Relaxed structures: W(110) on ThO2(110) (fluorite structure)

The metal film is strained to fit the substrate, and the learned potential PET-MAD placed it. DFT then relaxed the substrate's upper half and the film's two nearest planes, with the rest of the film rigid.

The substrate's slab alone (20 O and 10 Th atoms), relaxed in r2SCAN+rVV10:
30
Lattice="0 5.5869 0 -7.901 0 0 0 0 27.9987" pbc="T T F"
O -5.926 1.315 5.5
O -1.975 1.315 5.5
O -5.926 4.272 5.5
O -1.975 4.272 5.5
Th -7.9 0.001 5.588
Th -3.95 0.001 5.588
Th -5.925 2.794 7.338
Th -1.975 2.794 7.338
O -3.95 1.381 7.403
O 0 1.381 7.403
O -3.95 4.206 7.403
O 0 4.206 7.403
Th -3.951 0 9.384
Th 0 0 9.384
O -5.926 1.397 9.384
O -1.975 1.397 9.384
O -5.926 4.19 9.384
O -1.975 4.19 9.384
O -3.95 1.381 11.366
O 0.001 1.381 11.366
Th -5.925 2.794 11.431
Th -1.975 2.794 11.431
O -3.95 4.206 11.367
O 0 4.206 11.367
Th -7.9 0.001 13.182
Th -3.949 0.001 13.182
O -5.926 1.317 13.27
O -1.975 1.317 13.27
O -5.926 4.273 13.27
O -1.975 4.273 13.27

The strained film alone (24 W atoms), relaxed in r2SCAN+rVV10:
24
Lattice="0 5.5869 0 -7.901 0 0 0 0 27.9987" pbc="T T F"
W -5.596 0.168 15.477
W -2.963 1.1 15.477
W -0.329 2.031 15.477
W -5.596 2.962 15.477
W -2.963 3.893 15.477
W -0.329 4.824 15.477
W -1.645 0.167 17.59
W -6.912 1.098 17.59
W -4.278 2.029 17.59
W -1.645 2.96 17.59
W -6.912 3.891 17.59
W -4.278 4.822 17.59
W -5.595 0.167 19.807
W -2.961 1.098 19.807
W -0.328 2.029 19.807
W -5.595 2.96 19.807
W -2.961 3.891 19.807
W -0.328 4.822 19.807
W -1.644 0.167 22.042
W -6.912 1.098 22.042
W -4.278 2.029 22.042
W -1.644 2.96 22.042
W -6.912 3.891 22.042
W -4.278 4.822 22.042
